Computed properties of Mg2HgI6 (C2/m)

Mg2HgI6 was built from Mg2CdI6 (C2/m; itself a constructed crystal) by replacing Cd by Ca, then replacing Ca by Hg.

Method
Structure relaxed by r2SCAN+rVV10 in our DFT code. Also run on that structure: the hybrid HSE06 (our DFT code). Relaxed separately: rVV10 (our DFT code).

Computing times, on virtual CPUs of a shared AMD EPYC server
Method | k-points | One run
r2SCAN+rVV10 (our DFT code) | 7×4×7 | 2 min on 2 CPUs
rVV10 (our DFT code) | 7×4×7 | 1.8 min on 1 CPU
HSE06 (our DFT code) | 7×4×7 | 65 s on 12 CPUs
DSH (our DFT code) | 4×2×4 | 1.9 min on 2 CPUs
One run is the wall time to compute the 9-atom cell from scratch, at fixed geometry with those k-points, plus any analysis of its bands, orbitals and charges, which differs between methods. One run of DSH (our DFT code) leaves out the run for its permittivity.

Spin-orbit coupling is left out of the properties listed below, though the crystal holds Hg and I. The formation energy's elemental references include the I2 molecule.

Properties
Band gap (eV): r2SCAN+rVV10 gives 1.69, HSE06 gives 2.26, rVV10 gives 1.19
Formation energy (eV/atom): r2SCAN+rVV10 gives −1.177, rVV10 gives −1.113
Volume per atom (Å³): r2SCAN+rVV10 gives 35.13, rVV10 gives 35.76
Bulk modulus (GPa): rVV10 gives 20
Harmonic-mean electron mass (m_e): r2SCAN+rVV10 gives 1.105, HSE06 gives 1.010
Shear modulus (GPa): rVV10 gives 8

In r2SCAN+rVV10 the gap is indirect; the valence edge is mainly I p; the conduction edge is mainly Hg s and I p. The hybrid DSH in our DFT code disagrees on the band gap, giving 3.00 eV. Local-orbital LDA in the program CP2K has no result, as its relaxation didn't settle in 14 steps.

Stability
At 0 K, r2SCAN+rVV10 finds no imaginary vibration at the zone centre.

Structure
The crystal is monoclinic (C2/m). Its primitive cell in fractional coordinates:
a, b, c = 4.191, 8.433, 9.437 Å; α, β, γ = 103.17°, 102.83°, 90°
Mg 0.3321 0.6659 0.6642
Mg 0.6679 0.3341 0.3358
Hg 0 0 0
I 0.1695 0.0926 0.3389
I 0.8305 0.9074 0.6611
I 0.1685 0.5779 0.337
I 0.8315 0.4221 0.663
I 0.4963 0.7432 0.9926
I 0.5037 0.2568 0.0074